Relaxed surfaces of ScGa3N4 (Cm)

Miller indices refer to the conventional cell with roughly a = 12.1 Å, b = 3.3 Å, c = 5.7 Å, beta = 118.3°. A slab's termination, or an adsorbate's site, needn't be the most stable one. Unless it was free, the lattice is the bulk crystal's, which may come from another functional.

A (11-1) slab (12 Ga, 16 N and 4 Sc atoms), relaxed in r2SCAN+rVV10 with the first 16 atoms held:
32
Lattice="6.1662 0 0 -2.7171 5.5376 0 0 0 24.3545" pbc="T T F"
Ga 4.76 2.824 10.302
N 3.131 3.901 10.272
Ga 0.354 5.533 10.321
N 1.402 0.974 10.351
Ga -0.015 0.03 11.244
N 4.456 1.084 11.246
Sc 1.72 2.759 11.261
N -0.045 3.86 11.26
Ga 3.932 1.375 13.143
Ga -0.546 4.204 13.124
N -2.175 5.281 13.094
N 2.262 2.353 13.173
Ga 0.845 1.41 14.066
N -0.85 2.464 14.068
Sc 2.58 4.139 14.083
N 0.815 5.24 14.082
N -2.176 5.123 7.424
N 2.316 2.477 7.527
Ga 3.8 1.491 7.804
Ga -0.644 4.234 7.775
Sc 0.867 1.348 8.321
Ga 2.624 4.163 8.318
N -0.873 2.471 8.45
N 0.917 5.199 8.392
Ga 3.088 0.021 15.981
N 1.4 1.053 15.958
Ga 4.785 2.677 16.005
N 3.114 3.707 16.105
Ga 1.507 2.852 16.554
N 4.566 0.941 16.755
N -0.035 3.831 16.789
Sc -2.681 5.482 17.055

A (010) slab (21 Ga, 28 N and 7 Sc atoms), relaxed in r2SCAN+rVV10:
56
Lattice="5.6528 0 0 0.0045 10.468 0 0 0 24.6706" pbc="T T F"
Sc 0.056 0.056 7.253
N 3.832 5.955 7.324
N 3.791 0.612 7.525
N 5.602 3.242 7.554
N 5.641 8.59 7.598
Ga 5.422 5.088 7.678
Ga 4.013 7.747 7.742
Ga 3.935 2.423 7.812
Sc 2.774 5.268 8.943
N 1.012 0.662 8.966
Ga 2.817 10.426 9.04
Ga 0.958 2.586 9.084
N 2.799 3.19 9.13
N 0.815 5.872 9.082
Ga 0.922 7.836 9.082
N 2.802 8.437 9.099
Sc 5.634 0 10.634
N 3.642 0.588 10.719
N 5.609 3.187 10.723
Ga 5.586 5.19 10.717
N 3.782 5.881 10.652
Ga 3.776 7.824 10.739
N 5.647 8.388 10.732
Ga 3.72 2.539 10.757
N 0.951 0.635 12.335
Ga 0.917 2.574 12.335
N 2.788 3.161 12.335
Sc 2.795 5.243 12.335
N 0.809 5.82 12.335
Ga 0.892 7.782 12.335
N 2.785 8.418 12.335
Ga 2.767 10.424 12.335
Ga 3.72 2.539 13.913
N 5.609 3.187 13.948
Ga 3.776 7.824 13.931
N 5.647 8.388 13.938
Sc 5.634 0 14.037
N 3.642 0.588 13.952
Ga 5.586 5.19 13.954
N 3.782 5.881 14.019
N 2.799 3.19 15.54
Ga 0.958 2.586 15.586
N 0.815 5.872 15.588
Ga 0.922 7.836 15.589
N 2.802 8.437 15.572
Ga 2.817 10.426 15.631
N 1.012 0.662 15.704
Sc 2.774 5.268 15.728
Ga 3.935 2.423 16.859
Ga 4.013 7.747 16.928
Ga 5.422 5.088 16.993
N 3.791 0.612 17.145
N 5.602 3.242 17.116
N 5.641 8.59 17.072
N 3.832 5.955 17.347
Sc 0.056 0.056 17.417

A (10-1) slab (12 Ga, 16 N and 4 Sc atoms), relaxed in r2SCAN+rVV10 with the first 16 atoms held:
32
Lattice="3.2569 0 0 0 10.468 0 0 0 24.4164" pbc="T T F"
Ga 1.628 0.029 10.276
N 1.628 2.025 10.279
Sc 1.628 5.233 10.309
N 1.628 7.313 10.308
Ga 0 7.92 11.216
N 0 9.872 11.155
Ga 0 2.624 11.253
N 0 4.558 11.314
N 0 2.078 13.134
Ga 0 5.262 13.103
N 0 7.258 13.105
Sc 0 10.466 13.135
Ga 1.628 2.685 14.042
N 1.628 4.637 13.981
Ga 1.628 7.856 14.079
N 1.628 9.791 14.14
Sc 0 10.421 7.413
N 0 1.886 7.591
N 0 7.263 7.582
Ga 0 5.42 7.683
N 1.628 4.57 8.211
Ga 1.628 2.554 8.318
Ga 1.628 7.868 8.421
N 1.628 9.813 8.445
N 1.628 1.954 15.905
Ga 1.628 0.005 16.021
N 1.628 7.318 16.003
Sc 1.628 5.194 16.09
Ga 0 2.674 16.597
Ga 0 8.152 16.573
N 0 9.946 16.854
N 0 4.436 16.958

A (31-3) slab (21 Ga, 28 N and 7 Sc atoms), relaxed in r2SCAN+rVV10 with the first 24 atoms held:
56
Lattice="7.6965 0 0 0.5795 7.6763 0 0 0 24.8232" pbc="T T F"
N 3.191 2.146 10.712
Ga 4.496 0.694 10.765
N 6.275 1.516 10.794
Ga 4.122 3.861 10.767
Ga 0.966 4.473 10.796
N 2.764 5.324 10.769
N 7.325 5.871 10.849
Sc 8.269 7.667 10.795
N 5.258 4.063 12.343
Sc 2.06 1.907 12.426
Ga 6.563 2.61 12.396
N 0.646 3.433 12.425
Ga 6.19 5.778 12.398
Ga 3.033 6.39 12.427
N 4.831 7.241 12.4
N 1.116 0.112 12.48
Ga 7.677 0.018 14.029
N 6.319 1.481 14.031
Ga 0.933 4.527 14.027
N 7.325 5.979 13.974
Ga 4.521 0.63 14.058
N 3.183 2.028 14.111
Sc 4.127 3.824 14.057
N 2.713 5.349 14.056
Sc 4.191 3.779 7.343
N 3.173 2.083 7.514
N 7.443 5.957 7.491
N 6.302 1.453 7.599
N 2.863 5.214 7.638
Ga 7.487 0.022 7.723
Ga 4.529 0.885 7.833
Ga 1.1 4.733 7.816
N 1.161 0.228 9.04
Ga 2.071 1.964 9.058
N 5.209 3.93 9.141
Sc 6.2 5.711 9.114
Ga 3.044 6.427 9.105
Ga 6.587 2.574 9.165
N 0.688 3.384 9.152
N 4.796 7.258 9.182
N 1.083 0.198 15.652
Ga 2.02 1.892 15.682
Ga 6.609 2.513 15.718
N 0.688 3.371 15.65
Ga 3.005 6.454 15.652
N 4.769 7.249 15.669
N 5.275 3.937 15.809
Sc 6.248 5.778 15.817
Ga 4.54 0.91 16.993
Ga 1.047 4.683 17.027
Ga 3.859 3.776 17.06
N 6.329 1.318 17.188
N 2.801 5.285 17.202
N 3.111 2.066 17.292
N 7.474 5.936 17.416
Sc 0.105 0.029 17.496

A (11-1) slab (18 Ga, 24 N and 6 Sc atoms), relaxed in r2SCAN+rVV10 with the first 16 atoms held:
48
Lattice="6.1662 0 0 -2.7171 5.5376 0 0 0 29.9985" pbc="T T F"
Ga 3.932 1.375 13.143
Ga -0.546 4.204 13.124
N -2.175 5.281 13.094
N 2.262 2.353 13.173
Ga 0.845 1.41 14.066
N -0.85 2.464 14.068
Sc 2.58 4.139 14.083
N 0.815 5.24 14.082
Ga 3.031 0.046 15.946
N 1.402 1.123 15.916
Ga 4.792 2.755 15.965
N 3.122 3.733 15.995
N 4.392 1.082 16.904
Ga 1.705 2.79 16.888
N 0.01 3.844 16.89
Sc 3.44 5.519 16.905
N -2.176 5.103 7.409
N 2.32 2.47 7.532
Ga -0.651 4.228 7.829
Ga 3.795 1.486 7.865
Sc 0.847 1.344 8.274
Ga 2.622 4.159 8.311
N 0.919 5.187 8.441
N -0.881 2.469 8.521
N 1.4 0.944 10.28
N 3.14 3.901 10.274
Ga 4.75 2.826 10.397
Ga 0.347 5.522 10.382
Ga 0.003 0.019 11.222
Sc 1.736 2.724 11.216
N 4.459 1.071 11.257
N -0.023 3.845 11.282
N 2.27 2.486 18.735
Ga 3.908 1.403 18.764
Ga -0.526 4.132 18.779
N -2.193 5.15 18.867
N -0.897 2.443 19.667
Ga 2.537 4.15 19.687
N 0.856 5.211 19.679
Sc 0.891 1.398 19.795
Ga 4.817 2.743 21.58
N 3.127 3.766 21.584
Ga 0.362 5.404 21.634
N 1.421 0.897 21.801
Ga 5.977 0.024 22.186
N 4.439 1.011 22.396
N 0.136 3.656 22.353
Sc 1.772 2.686 22.722

A (010) slab (33 Ga, 44 N and 11 Sc atoms), relaxed in r2SCAN+rVV10 with the first 24 atoms held:
88
Lattice="5.6528 0 0 0.0045 10.468 0 0 0 31.1843" pbc="T T F"
Sc 0 0 13.964
N 3.673 0.594 13.964
Ga 3.735 2.546 13.964
N 5.625 3.208 13.964
Ga 5.623 5.204 13.964
N 3.834 5.908 13.964
Ga 3.774 7.843 13.964
N 5.656 8.388 13.964
N 1.005 0.674 15.592
Ga 0.945 2.609 15.592
N 2.827 3.154 15.592
Sc 2.829 5.234 15.592
N 0.849 5.828 15.592
Ga 0.911 7.78 15.592
N 2.801 8.442 15.592
Ga 2.799 10.438 15.592
Sc 0 0 17.221
N 3.673 0.594 17.221
Ga 3.735 2.546 17.221
N 5.625 3.208 17.221
Ga 5.623 5.204 17.221
N 3.834 5.908 17.221
Ga 3.774 7.843 17.221
N 5.656 8.388 17.221
Sc 0.094 0.086 7.249
N 3.869 5.99 7.315
N 3.833 0.644 7.533
N 5.637 3.278 7.565
N 0.02 8.624 7.617
Ga 5.458 5.124 7.679
Ga 3.973 2.454 7.826
Ga 4.045 7.779 7.752
Sc 2.81 5.293 8.93
N 1.054 0.697 8.954
Ga 2.853 10.456 9.042
Ga 0.993 2.619 9.094
N 2.835 3.218 9.146
N 0.854 5.901 9.084
Ga 0.956 7.861 9.095
N 2.834 8.468 9.107
Sc 0.015 0.019 10.607
N 3.821 5.91 10.63
N 3.681 0.612 10.724
N 5.642 3.217 10.734
Ga 5.624 5.217 10.718
N 0.023 8.409 10.749
Ga 3.753 2.563 10.777
Ga 3.804 7.85 10.75
N 0.989 0.662 12.296
Ga 0.947 2.599 12.348
Sc 2.835 5.255 12.301
N 0.85 5.836 12.337
Ga 0.918 7.792 12.35
N 2.806 8.441 12.346
Ga 2.797 10.443 12.331
N 2.821 3.174 12.362
Ga 0.947 2.599 18.837
N 2.821 3.174 18.822
N 0.85 5.836 18.847
Ga 0.918 7.792 18.835
N 2.806 8.441 18.839
N 0.989 0.662 18.889
Sc 2.835 5.255 18.883
Ga 2.797 10.443 18.854
Ga 3.753 2.563 20.407
Ga 3.804 7.85 20.434
N 0.023 8.409 20.435
N 3.681 0.612 20.46
N 5.642 3.217 20.45
Ga 5.624 5.217 20.466
Sc 0.015 0.019 20.578
N 3.821 5.91 20.555
N 2.835 3.218 22.039
Ga 0.993 2.619 22.09
N 0.854 5.901 22.101
Ga 0.956 7.861 22.09
N 2.834 8.468 22.077
Ga 2.853 10.456 22.143
N 1.054 0.697 22.231
Sc 2.81 5.293 22.255
Ga 3.973 2.454 23.359
Ga 4.045 7.779 23.433
Ga 5.458 5.124 23.506
N 5.637 3.278 23.619
N 0.02 8.624 23.567
N 3.833 0.644 23.652
Sc 0.094 0.086 23.936
N 3.869 5.99 23.87

A (31-3) slab (33 Ga, 44 N and 11 Sc atoms), relaxed in r2SCAN+rVV10 with the first 26 atoms held:
88
Lattice="7.6965 0 0 0.5795 7.6763 0 0 0 31.3471" pbc="T T F"
N 1.116 0.112 12.48
Ga 7.677 0.018 14.029
N 6.319 1.481 14.031
Ga 0.933 4.527 14.027
N 7.325 5.979 13.974
Ga 4.521 0.63 14.058
N 3.183 2.028 14.111
Sc 4.127 3.824 14.057
N 2.713 5.349 14.056
N 1.116 0.219 15.605
Ga 2.048 1.935 15.66
Ga 6.588 2.547 15.689
N 0.69 3.398 15.662
N 5.251 3.945 15.742
Sc 6.195 5.74 15.688
Ga 3.001 6.444 15.658
N 4.781 7.266 15.687
N 3.184 2.136 17.236
Ga 4.489 0.684 17.289
N 6.268 1.506 17.318
Ga 4.115 3.852 17.291
Ga 0.959 4.464 17.32
N 2.757 5.315 17.293
Sc 8.262 7.657 17.319
N 7.318 5.862 17.373
N 5.251 4.053 18.867
Sc 4.196 3.767 7.323
N 3.181 2.074 7.504
N 7.457 5.95 7.483
N 6.311 1.446 7.616
Ga 7.495 0.015 7.712
N 2.878 5.204 7.657
Ga 1.112 4.731 7.839
Ga 4.537 0.886 7.865
N 1.172 0.223 9.024
Ga 2.074 1.959 9.045
N 5.223 3.915 9.117
Sc 6.197 5.709 9.093
Ga 3.056 6.431 9.113
Ga 6.604 2.565 9.183
N 0.701 3.384 9.176
N 4.805 7.262 9.216
N 3.192 2.134 10.687
Ga 4.115 3.858 10.708
Ga 4.512 0.696 10.825
N 6.3 1.505 10.824
Ga 0.972 4.478 10.84
N 2.763 5.332 10.789
N 7.309 5.862 10.821
Sc 0.6 7.646 10.778
N 5.246 4.057 12.316
Sc 2.069 1.907 12.411
Ga 6.56 2.61 12.404
N 0.647 3.428 12.441
Ga 6.188 5.768 12.385
Ga 3.036 6.386 12.434
N 4.833 7.234 12.419
Ga 6.559 2.597 18.91
N 0.64 3.418 18.937
Ga 6.188 5.767 18.942
Ga 3.017 6.382 18.939
N 4.821 7.227 18.909
N 1.095 0.104 19.03
Sc 2.061 1.897 18.965
Ga 4.529 0.623 20.529
N 6.314 1.483 20.531
Ga 0.92 4.525 20.51
N 2.712 5.324 20.542
Sc 4.173 3.832 20.603
N 7.279 5.951 20.56
Ga 8.227 7.672 20.594
N 3.194 2.041 20.656
Ga 3.003 6.438 22.146
N 1.083 0.182 22.183
Ga 2.017 1.884 22.205
Ga 6.614 2.502 22.239
N 0.688 3.36 22.156
N 4.761 7.246 22.158
N 5.288 3.924 22.37
Sc 6.229 5.775 22.399
Ga 4.528 0.9 23.488
Ga 1.047 4.67 23.534
Ga 3.852 3.754 23.593
N 6.322 1.282 23.687
N 2.803 5.271 23.7
N 3.1 2.047 23.824
Sc 0.109 0.016 24.03
N 7.487 5.92 23.975
